Relaxed structures from a DFT study of an N vacancy near the interface of SiO2 on Si3N4

They can include metastable forms and reference structures, such as a clean host or a free molecule. Learned potentials proposed many of the starting structures, and made any amorphous part.

A periodic cell (H11N80O75Si97, charge +3), relaxed in r2SCAN:
263
Lattice="11.3 0 0 0 11.3 0 0.0291 0.0511 25.4063" pbc="T T T"
O 6.322 10.135 0.126
Si 6.893 8.614 0.232
N 1.804 6.448 0.322
Si 3.227 9.723 0.281
O 10.532 10.588 0.326
O 8.987 5.913 0.396
N 10.736 7.863 0.438
Si 9.657 2.248 0.679
O 4.995 5.929 0.806
N 4.203 8.362 0.794
O 11.113 2.932 0.94
N 1.69 9.248 0.855
Si 1.187 2.005 1.056
Si 6.129 4.808 1.089
N 3.791 11.137 1.08
N 8.321 3.083 1.286
Si 3.5 3.825 1.323
Si 5.529 10.903 1.263
Si 10.022 6.617 1.412
N 6.283 1.03 1.62
O 2.575 2.541 1.703
N 5.105 3.513 1.742
N 6.649 7.956 1.827
N 9.296 0.867 1.859
Si 1.542 6.116 1.941
Si 10.648 11.116 1.876
N 11.219 5.501 2.002
Si 7.796 1.581 2.066
N 0.707 0.876 2.231
N 2.748 4.97 2.342
Si 5.046 8.402 2.343
N 7.121 5.274 2.447
Si 1.313 9.158 2.537
Si 5.541 2.153 2.718
Si 8.054 3.884 2.785
N 5.226 10.038 2.792
Si 7.415 6.919 2.942
N 9.171 7.095 2.931
H 10.288 9.052 2.943
N 11.007 9.766 2.865
Si 3.783 10.994 2.86
N 1.489 7.522 3.073
N 7.1 2.533 3.422
Si 11.001 4.608 3.443
H 3.667 6.825 3.403
N 2.407 10.144 3.482
N 4.326 1.246 3.638
N 9.512 3.84 3.725
N 4.41 7.46 3.658
Si 0.738 1.71 3.809
N 0.911 3.43 3.756
Si 2.417 4.24 3.842
H 9.739 1.693 3.901
N 10.502 1.337 4.455
Si 9.679 6.704 4.562
N 6.838 7.338 4.597
N 11.181 5.973 4.669
Si 1.355 6.9 4.711
N 2.435 5.652 4.757
N 1.959 1.104 4.928
N 3.452 3.494 5.009
Si 1.872 10.667 5.011
Si 3.538 1.828 5.076
H 7.458 2.429 5.141
Si 5.238 7.177 5.118
N 8.485 5.511 5.183
Si 9.069 3.961 5.429
N 0.316 10.35 5.641
H 6.251 10.789 5.635
Si 10.268 0.267 5.675
N 8.088 2.647 5.942
Si 7.8 6.808 5.931
N 9.273 7.756 5.898
Si 3.308 4.952 5.975
N 4.859 5.652 6.047
N 8.884 10.64 5.999
N 1.852 7.686 6.229
N 3.014 10.151 6.247
H 10.925 4.872 6.336
N 5.036 8.286 6.504
N 10.246 4.171 6.633
Si 7.295 10.783 6.669
N 4.073 1.511 6.764
Si 3.351 8.52 6.796
Si 9.191 9.134 6.852
Si 3.33 0.099 7.322
N 10.68 0.753 7.273
Si 0.298 10.564 7.319
N 2.256 5.125 7.406
Si 5.799 5.242 7.429
N 7.001 6.531 7.409
Si 7.448 2.413 7.491
N 7.537 9.244 7.501
N 6.064 3.49 7.645
Si 1.829 6.774 7.746
N 6.845 0.764 7.841
Si 6.285 8.104 7.765
N 10.62 9.331 7.999
N 1.657 0.198 8.132
Si 4.68 2.543 8.128
Si 10.265 3.77 8.241
N 3.17 7.68 8.343
Si 0.383 1.429 8.407
N 0.566 3.072 8.41
N 8.886 2.693 8.531
Si 1.955 4.024 8.67
N 4.064 10.839 8.779
N 3.269 3.053 8.941
N 4.909 5.493 8.858
N 0.561 6.947 8.957
Si 5.664 0.283 9.12
Si 0.132 8.577 9.291
Si 4.32 6.986 9.429
N 5.671 8.103 9.41
N 10.228 4.8 9.621
H 5.307 4.967 9.629
Si 2.502 10.928 9.612
N 5.107 1.765 9.715
Si 9.262 1.696 9.809
H 9.308 5.149 9.862
N 1.556 9.547 9.88
N 10.847 1.06 9.951
N 1.706 4.812 10.197
Si 0.261 5.721 10.22
N 6.537 10.611 10.203
Si 3.564 2.263 10.461
N 2.271 1.017 10.699
Si 6.034 9.063 10.765
N 10.786 8.641 10.89
N 3.877 6.489 11.028
N 8.194 1.605 11.06
H 8.759 6.875 11.088
Si 0.539 0.847 11.393
Si 2.947 5.016 11.373
Si 7.252 0.17 11.465
Si 1.06 9.19 11.479
Si 9.945 7.432 11.742
N 3.641 3.434 11.756
O 7.284 8.751 11.828
N 4.661 9.141 11.826
N 11.19 6.246 11.881
Si 3.816 7.679 12.272
N 0.789 10.659 12.263
N 2.063 8.072 12.365
N 8.694 10.928 12.354
N 10.78 1.755 12.535
Si 9.111 1.293 12.583
N 6.067 0.147 12.739
O 2.26 5.449 12.799
O 5.478 4.753 12.98
Si 1.204 6.662 12.95
Si 8.159 9.504 13.003
Si 4.779 10.318 13.126
O 3.311 10.972 13.225
N 9.44 8.224 13.276
Si 4.415 3.549 13.36
O 8.024 1.927 13.626
N 4.653 7.123 13.731
H 10.252 8.678 13.708
Si 1.768 10.815 13.662
O 5.354 2.361 13.874
Si 6.539 1.31 13.962
Si 5.906 5.947 13.975
O 7.423 6.656 13.955
Si 0.158 1.987 14.109
O 1.388 0.958 14.195
O 0.849 3.384 14.471
O 0.804 7.063 14.476
O 3.405 3.754 14.631
N 7.651 9.371 14.639
Si 8.327 7.794 14.684
O 1.375 9.652 14.692
N 5.009 9.677 14.727
O 10.282 1.596 15.127
Si 4.557 8.08 15.166
O 6.596 0.519 15.356
O 6.032 5.188 15.398
Si 1.508 8.212 15.439
Si 2.101 3.407 15.559
Si 6.401 10.221 15.585
O 3.063 7.918 15.715
O 9.229 7.72 15.977
O 2.215 1.963 16.34
O 5.631 7.506 16.271
O 1.634 4.567 16.613
Si 10.241 1.834 16.743
Si 6.244 6.047 16.762
O 10.479 5.784 16.891
O 0.816 8.296 16.87
O 8.723 1.59 17.147
O 10.685 3.312 17.114
O 6.193 10.022 17.177
O 7.773 6.184 17.29
Si 9.298 6.773 17.318
O 0.029 0.867 17.418
Si 0.201 4.654 17.421
Si 1.642 0.906 17.497
O 1.983 10.59 17.527
O 5.417 5.252 17.845
Si 1.23 9.261 18.138
O 4.654 2.842 18.345
Si 7.959 1.852 18.546
O 7.249 3.313 18.526
Si 5.851 10.804 18.592
O 4.394 0.196 18.704
O 6.836 0.746 18.684
O 9.65 7.5 18.712
O 2.265 1.578 18.822
Si 5.769 3.953 18.753
O 11.1 9.684 18.763
O 0.382 4.891 18.978
Si 3.852 1.669 19.143
O 2.113 8.361 19.172
Si 9.981 8.85 19.588
O 9.029 1.576 19.714
O 8.566 9.593 19.761
O 6.046 9.843 19.882
O 5.734 4.584 20.225
O 3.833 6.523 20.23
Si 2.5 7.432 20.474
Si 0.71 4.911 20.557
O 3.998 2.131 20.679
O 1.863 3.793 20.745
Si 7.366 9.845 20.842
O 1.285 6.409 20.865
Si 4.836 5.591 21.125
O 10.603 8.737 21.084
Si 8.953 1.004 21.238
O 10.657 4.521 21.396
Si 3.16 3.224 21.532
O 7.648 11.335 21.466
O 10.227 0.064 21.571
O 2.858 8.435 21.703
O 3.993 4.53 22.024
O 5.805 6.524 21.989
O 7.275 8.703 21.99
O 8.945 2.389 22.081
Si 10.836 9.978 22.14
O 1.117 10.277 22.364
Si 10.037 3.508 22.533
O 2.666 2.397 22.803
Si 6.836 7.391 22.868
Si 2.18 9.203 22.942
O 11.275 2.615 23.052
O 8.116 6.469 23.281
O 10.125 9.486 23.502
Si 1.421 2.883 23.678
O 1.469 4.569 23.737
O 9.34 4.286 23.779
O 1.266 8.136 23.768
O 3.689 6.528 23.992
O 3.224 9.813 24.041
N 6.136 7.77 24.391
Si 8.335 5.357 24.455
Si 2.556 5.473 24.554
H 9.555 1.768 24.735
O 1.551 1.839 24.919
O 6.918 4.766 25.034
Si 4.717 7.155 25.115
Si 9.977 9.269 25.086
O 3.377 4.219 25.183
Si 1.084 7.968 25.355
O 8.467 8.884 25.38

A periodic cell (H11N80O75Si97, charge +4, net moment 1 μB), relaxed in r2SCAN:
263
Lattice="11.3 0 0 0 11.3 0 0.0291 0.0511 25.4063" pbc="T T T"
O 8.451 8.871 0.016
O 6.308 10.124 0.063
Si 6.908 8.605 0.205
Si 3.215 9.645 0.242
N 1.807 6.43 0.311
O 10.57 10.589 0.322
O 8.977 5.924 0.394
N 10.738 7.86 0.432
Si 9.664 2.253 0.661
N 4.204 8.317 0.74
O 5.021 5.928 0.802
O 11.124 2.929 0.928
N 1.698 9.226 0.856
Si 1.192 2.003 1.048
Si 6.151 4.796 1.081
N 3.824 11.075 1.099
Si 5.581 10.942 1.19
N 8.339 3.092 1.3
Si 3.509 3.814 1.32
Si 10.019 6.619 1.408
N 6.31 1.031 1.637
O 2.605 2.507 1.688
N 5.118 3.505 1.742
N 9.306 0.861 1.836
N 6.645 7.976 1.825
Si 1.54 6.101 1.932
Si 10.662 11.119 1.874
N 11.213 5.5 2.005
Si 7.832 1.596 2.083
N 0.728 0.872 2.226
N 2.743 4.951 2.331
Si 5.013 8.306 2.275
N 7.126 5.281 2.444
Si 1.312 9.145 2.538
N 5.131 10.024 2.644
Si 5.562 2.168 2.733
Si 8.067 3.899 2.798
Si 7.421 6.924 2.946
N 9.17 7.112 2.922
H 10.291 9.057 2.946
N 11.017 9.764 2.86
Si 3.736 11.058 2.899
N 1.502 7.514 3.07
N 7.114 2.537 3.429
Si 11.001 4.614 3.454
H 3.577 6.919 3.457
N 2.409 10.147 3.486
N 4.409 7.459 3.645
N 4.349 1.242 3.652
N 0.912 3.43 3.75
N 9.515 3.841 3.747
Si 0.742 1.71 3.806
Si 2.418 4.24 3.842
H 9.767 1.873 4.022
N 10.506 1.328 4.44
Si 9.676 6.723 4.559
N 6.828 7.365 4.582
N 2.436 5.655 4.749
N 11.174 5.982 4.667
Si 1.35 6.899 4.719
N 1.973 1.103 4.91
N 3.458 3.499 5.003
Si 1.864 10.67 5.028
Si 3.537 1.838 5.104
Si 5.234 7.181 5.122
H 7.464 2.442 5.166
N 8.467 5.537 5.156
Si 9.057 3.998 5.454
N 0.307 10.367 5.642
H 6.252 10.801 5.638
Si 10.26 0.285 5.684
Si 7.793 6.833 5.924
N 9.268 7.774 5.887
N 8.097 2.666 5.957
Si 3.306 4.96 5.978
N 4.86 5.656 6.037
N 8.878 10.653 6.001
N 1.851 7.69 6.226
N 3.013 10.158 6.248
H 10.891 4.936 6.382
N 5.03 8.294 6.495
N 10.213 4.231 6.666
Si 7.294 10.796 6.678
N 4.071 1.514 6.768
Si 3.347 8.525 6.805
Si 9.19 9.147 6.856
Si 3.324 0.103 7.334
N 10.675 0.765 7.279
Si 0.289 10.576 7.327
N 2.256 5.129 7.4
Si 5.798 5.249 7.428
N 6.996 6.542 7.396
Si 7.449 2.421 7.508
N 7.531 9.249 7.494
N 6.062 3.497 7.641
N 6.838 0.772 7.84
Si 1.825 6.777 7.751
Si 6.28 8.113 7.77
N 10.615 9.334 7.995
N 1.652 0.205 8.133
Si 4.68 2.551 8.141
Si 10.255 3.784 8.265
N 3.169 7.683 8.341
Si 0.378 1.441 8.417
N 0.559 3.085 8.399
N 8.884 2.698 8.544
Si 1.952 4.031 8.672
N 4.06 10.843 8.784
N 3.264 3.055 8.941
N 4.907 5.502 8.852
N 0.553 6.947 8.951
Si 5.661 0.287 9.13
Si 0.126 8.578 9.294
Si 4.319 6.992 9.435
N 5.669 8.111 9.408
N 10.226 4.799 9.648
H 5.3 4.971 9.623
Si 2.496 10.931 9.621
N 5.104 1.772 9.716
Si 9.261 1.707 9.83
H 9.306 5.121 9.927
N 1.55 9.549 9.877
N 10.847 1.071 9.957
N 1.709 4.822 10.194
Si 0.261 5.725 10.232
N 6.538 10.616 10.206
Si 3.557 2.268 10.468
N 2.267 1.021 10.7
Si 6.036 9.068 10.772
N 10.781 8.641 10.889
N 3.878 6.493 11.029
N 8.188 1.613 11.072
H 8.757 6.874 11.09
Si 0.534 0.852 11.405
Si 2.948 5.019 11.378
Si 7.252 0.173 11.475
Si 1.056 9.191 11.481
Si 9.94 7.434 11.746
N 3.637 3.437 11.758
O 7.289 8.755 11.826
N 4.662 9.142 11.826
N 11.19 6.252 11.885
Si 3.816 7.682 12.277
N 0.786 10.66 12.263
N 2.061 8.073 12.362
N 8.694 10.931 12.358
N 10.776 1.761 12.539
Si 9.109 1.296 12.599
N 6.065 0.15 12.743
O 2.258 5.452 12.8
O 5.469 4.756 12.98
Si 1.204 6.666 12.956
Si 8.162 9.506 13.008
Si 4.778 10.318 13.131
O 3.309 10.967 13.219
N 9.44 8.224 13.279
Si 4.41 3.551 13.368
O 8.021 1.93 13.638
N 4.648 7.125 13.733
H 10.252 8.674 13.715
Si 1.768 10.818 13.663
O 5.349 2.362 13.878
Si 6.534 1.313 13.971
Si 5.902 5.949 13.975
O 7.418 6.658 13.951
Si 0.158 1.99 14.113
O 1.397 0.97 14.178
O 0.841 3.389 14.479
O 0.802 7.067 14.478
O 3.398 3.755 14.635
N 7.65 9.371 14.64
Si 8.322 7.791 14.685
O 1.37 9.658 14.694
N 5.008 9.678 14.73
O 10.286 1.58 15.127
Si 4.553 8.082 15.169
O 6.591 0.519 15.362
O 6.03 5.188 15.397
Si 1.504 8.217 15.441
Si 2.096 3.405 15.565
Si 6.401 10.22 15.587
O 3.059 7.923 15.718
O 9.224 7.711 15.976
O 2.209 1.957 16.339
O 5.626 7.505 16.273
O 1.63 4.56 16.624
Si 10.239 1.821 16.744
Si 6.238 6.046 16.762
O 10.475 5.779 16.902
O 0.809 8.296 16.87
O 8.723 1.566 17.149
O 10.673 3.304 17.111
O 6.2 10.016 17.179
O 7.765 6.181 17.296
Si 9.291 6.767 17.319
O 0.028 0.859 17.425
Si 0.193 4.643 17.424
Si 1.64 0.9 17.497
O 1.986 10.585 17.527
O 5.409 5.247 17.843
Si 1.233 9.257 18.135
O 4.651 2.832 18.336
Si 7.955 1.844 18.54
O 7.248 3.306 18.507
Si 5.85 10.796 18.59
O 4.391 0.184 18.699
O 6.832 0.739 18.699
Si 5.768 3.943 18.738
O 9.643 7.499 18.713
O 2.264 1.571 18.823
O 11.109 9.681 18.774
O 0.375 4.87 18.985
Si 3.853 1.658 19.134
O 2.117 8.351 19.167
Si 9.979 8.847 19.58
O 9.019 1.584 19.721
O 8.571 9.604 19.754
O 6.043 9.833 19.882
O 5.737 4.564 20.218
O 3.841 6.513 20.23
Si 2.505 7.418 20.459
Si 0.713 4.898 20.557
O 4.004 2.117 20.673
O 1.861 3.777 20.759
Si 7.368 9.845 20.83
O 1.294 6.395 20.867
Si 4.842 5.571 21.113
O 10.59 8.732 21.086
Si 8.942 1.004 21.238
O 10.666 4.511 21.413
Si 3.169 3.208 21.524
O 7.643 11.327 21.474
O 10.22 0.067 21.576
O 2.862 8.426 21.694
O 3.999 4.515 22.022
O 5.815 6.499 21.987
O 7.289 8.692 21.978
O 8.94 2.383 22.095
Si 10.823 9.977 22.128
O 1.107 10.274 22.361
Si 10.045 3.491 22.535
O 2.683 2.377 22.803
Si 6.862 7.371 22.833
Si 2.172 9.198 22.914
O 11.277 2.586 23.056
O 8.137 6.451 23.267
O 10.123 9.482 23.502
Si 1.427 2.851 23.664
O 1.472 4.536 23.748
O 9.365 4.27 23.799
O 1.279 8.131 23.764
O 3.696 6.497 23.97
O 3.22 9.821 24.025
Si 8.352 5.346 24.445
N 6.166 7.747 24.373
Si 2.56 5.446 24.542
H 9.544 1.775 24.72
O 1.568 1.813 24.918
O 6.932 4.751 25.027
Si 4.745 7.108 25.064
Si 9.993 9.28 25.084
O 3.403 4.212 25.183
Si 1.078 7.942 25.342

A periodic cell (H11N80O75Si97, charge +1), relaxed in r2SCAN:
263
Lattice="11.3 0 0 0 11.3 0 0.0291 0.0511 25.4063" pbc="T T T"
O 6.291 10.123 0.143
Si 6.867 8.606 0.248
N 1.771 6.434 0.333
Si 3.202 9.708 0.308
O 10.513 10.573 0.31
O 8.977 5.9 0.393
N 10.705 7.847 0.441
Si 9.62 2.24 0.676
O 4.993 5.909 0.79
N 4.178 8.344 0.806
O 11.081 2.922 0.912
N 1.663 9.232 0.869
Si 1.154 1.997 1.037
Si 6.125 4.786 1.086
N 3.762 11.124 1.095
N 8.299 3.084 1.304
Si 3.476 3.816 1.321
Si 5.498 10.892 1.284
Si 9.992 6.605 1.438
N 6.257 1.02 1.618
O 2.548 2.528 1.674
N 5.083 3.497 1.728
N 9.256 0.848 1.817
N 6.624 7.943 1.837
Si 10.616 11.109 1.87
N 11.184 5.483 2.015
Si 1.507 6.101 1.957
Si 7.769 1.575 2.072
N 0.674 0.866 2.203
N 2.719 4.954 2.338
Si 5.019 8.388 2.363
N 7.098 5.26 2.451
Si 1.279 9.145 2.554
Si 5.51 2.139 2.721
Si 8.028 3.872 2.818
N 5.194 10.026 2.804
N 10.972 9.756 2.853
Si 3.746 10.984 2.882
Si 7.381 6.903 2.97
N 9.137 7.075 2.953
H 10.247 9.058 2.987
N 1.446 7.505 3.082
N 7.067 2.518 3.42
H 3.617 6.831 3.423
Si 10.962 4.603 3.473
N 2.365 10.133 3.489
N 4.295 1.238 3.63
N 0.871 3.412 3.737
N 4.375 7.451 3.665
Si 0.695 1.688 3.803
N 9.476 3.832 3.766
Si 2.379 4.222 3.841
H 9.72 1.856 4.04
N 10.461 1.299 4.434
Si 9.641 6.69 4.608
N 6.792 7.313 4.608
N 11.138 5.953 4.681
Si 1.308 6.881 4.733
N 2.38 5.629 4.752
N 1.927 1.092 4.887
N 3.417 3.486 4.995
Si 1.817 10.659 5.032
Si 3.492 1.818 5.075
H 7.45 2.389 5.147
Si 5.187 7.179 5.146
N 8.451 5.505 5.227
Si 9.047 3.959 5.498
H 6.251 10.717 5.573
Si 10.225 0.309 5.738
N 0.27 10.393 5.678
N 8.066 2.623 5.944
N 9.233 7.76 5.917
Si 3.231 4.931 5.996
Si 7.758 6.814 5.963
N 8.857 10.637 6.005
N 4.764 5.676 6.063
N 1.807 7.656 6.235
N 2.974 10.134 6.231
H 11.05 4.566 6.478
N 4.994 8.303 6.505
Si 7.257 10.777 6.645
N 3.992 1.501 6.733
N 10.203 4.068 6.725
Si 3.301 8.51 6.805
Si 9.18 9.15 6.885
Si 3.245 0.094 7.32
N 10.617 0.788 7.322
N 2.146 5.056 7.415
Si 5.721 5.242 7.43
N 6.929 6.534 7.416
Si 0.258 10.623 7.373
Si 7.36 2.432 7.478
N 5.929 3.494 7.521
N 7.501 9.239 7.497
N 6.75 0.766 7.744
Si 1.775 6.733 7.763
Si 6.236 8.123 7.782
N 10.622 9.322 8.005
N 1.639 0.199 8.137
Si 4.579 2.554 8.072
N 3.14 7.626 8.321
Si 10.067 3.72 8.38
Si 0.179 1.359 8.646
N 0.38 3.028 8.606
N 8.51 2.986 8.65
Si 1.815 3.945 8.712
N 4.045 10.855 8.739
N 3.173 3.005 8.935
N 4.869 5.484 8.882
Si 5.624 0.303 9.043
N 0.538 6.957 8.983
Si 0.161 8.612 9.315
Si 4.286 6.984 9.44
N 5.608 8.132 9.423
N 5.129 1.821 9.638
H 5.343 4.995 9.642
Si 2.491 10.944 9.62
N 10.13 4.899 9.651
H 9.294 5.478 9.69
N 1.637 9.496 9.904
N 11.004 0.652 10.042
N 1.667 4.811 10.219
Si 0.224 5.73 10.243
N 6.442 10.659 10.18
Si 7.753 3.293 10.266
Si 3.583 2.243 10.457
N 2.43 0.955 10.787
Si 5.946 9.131 10.771
N 10.839 8.665 10.916
N 3.855 6.509 11.04
N 7.992 1.769 11.09
H 8.768 6.955 11.096
Si 7.196 0.275 11.379
Si 0.571 0.756 11.406
Si 2.938 5.015 11.362
Si 1.119 9.186 11.505
N 3.705 3.465 11.722
Si 9.965 7.486 11.748
O 7.189 8.769 11.823
N 11.173 6.26 11.921
N 4.568 9.209 11.859
N 8.66 10.959 12.147
Si 3.8 7.695 12.29
Si 9.111 1.325 12.382
N 2.062 8.036 12.416
N 0.897 10.619 12.351
N 10.793 1.702 12.544
N 6.072 0.119 12.761
O 2.265 5.42 12.803
O 5.569 4.828 12.903
Si 8.101 9.602 12.908
Si 1.208 6.628 12.973
N 9.442 8.343 13.236
Si 4.719 10.382 13.172
Si 4.54 3.598 13.286
O 3.296 11.127 13.464
H 10.233 8.886 13.598
O 8.17 1.768 13.689
N 4.688 7.138 13.725
O 5.532 2.44 13.758
Si 1.74 10.783 13.807
Si 6.626 1.3 13.933
Si 5.982 6.002 13.918
O 7.476 6.75 13.927
Si 0.132 1.982 14.102
O 1.198 3.183 14.192
O 0.969 0.668 14.544
O 0.863 6.952 14.537
O 3.601 3.801 14.63
Si 8.373 7.908 14.635
N 7.675 9.472 14.601
O 1.504 9.507 14.744
N 4.999 9.666 14.752
O 10.307 2.248 15.21
Si 4.595 8.06 15.176
O 6.138 5.209 15.33
O 6.523 0.567 15.37
Si 2.256 3.329 15.431
Si 1.585 8.087 15.487
Si 6.396 10.258 15.557
O 3.138 7.786 15.801
O 9.259 7.745 15.942
O 2.432 1.891 16.225
O 5.711 7.507 16.26
O 1.574 4.397 16.492
Si 6.323 6.042 16.704
Si 10.291 2 16.801
O 10.509 5.735 16.836
O 0.877 8.217 16.919
O 8.785 1.593 17.147
O 0.107 0.918 17.218
O 6.231 10.03 17.163
O 7.84 6.165 17.272
Si 9.354 6.769 17.254
Si 1.714 0.897 17.359
Si 0.258 4.659 17.447
O 2.005 10.573 17.493
O 10.684 3.323 17.612
O 5.486 5.234 17.78
Si 1.252 9.258 18.129
O 4.694 2.851 18.327
Si 8.002 1.841 18.531
O 7.295 3.306 18.545
Si 5.875 10.812 18.56
O 4.416 0.206 18.672
O 6.862 0.752 18.675
O 2.282 1.595 18.709
Si 5.815 3.96 18.72
O 9.705 7.5 18.659
O 11.112 9.705 18.731
O 0.607 5.157 18.926
Si 3.857 1.679 19.083
O 2.114 8.406 19.227
Si 10.001 8.847 19.547
O 9.064 1.535 19.702
O 8.574 9.565 19.75
O 6.056 9.856 19.862
O 5.75 4.615 20.185
O 3.844 6.552 20.225
Si 0.753 4.981 20.529
Si 2.522 7.467 20.509
O 3.959 2.124 20.632
O 1.855 3.809 20.708
Si 7.371 9.841 20.823
O 1.332 6.444 20.978
Si 4.845 5.598 21.098
O 10.617 8.739 21.053
Si 8.967 0.999 21.231
O 10.665 4.543 21.304
Si 3.147 3.227 21.492
O 7.661 11.328 21.455
O 10.23 0.057 21.597
O 2.903 8.461 21.739
O 8.951 2.409 22.037
O 4 4.523 21.977
O 5.803 6.517 21.992
O 7.254 8.708 21.981
Si 10.832 9.956 22.139
O 1.11 10.261 22.375
Si 10.042 3.543 22.468
O 2.657 2.416 22.776
Si 6.818 7.402 22.873
O 11.276 2.65 22.993
Si 2.179 9.202 22.969
O 8.104 6.493 23.287
O 10.114 9.445 23.492
Si 1.411 2.9 23.654
O 9.34 4.326 23.71
O 1.458 4.583 23.719
O 1.261 8.129 23.782
O 3.667 6.528 23.998
O 3.209 9.822 24.068
Si 8.331 5.362 24.445
N 6.111 7.774 24.392
Si 2.532 5.477 24.563
H 9.502 1.807 24.713
O 1.519 1.85 24.889
O 6.919 4.754 25.022
Si 4.7 7.147 25.123
Si 9.955 9.252 25.085
O 3.352 4.217 25.179
Si 1.057 7.957 25.371
O 8.437 8.881 25.366
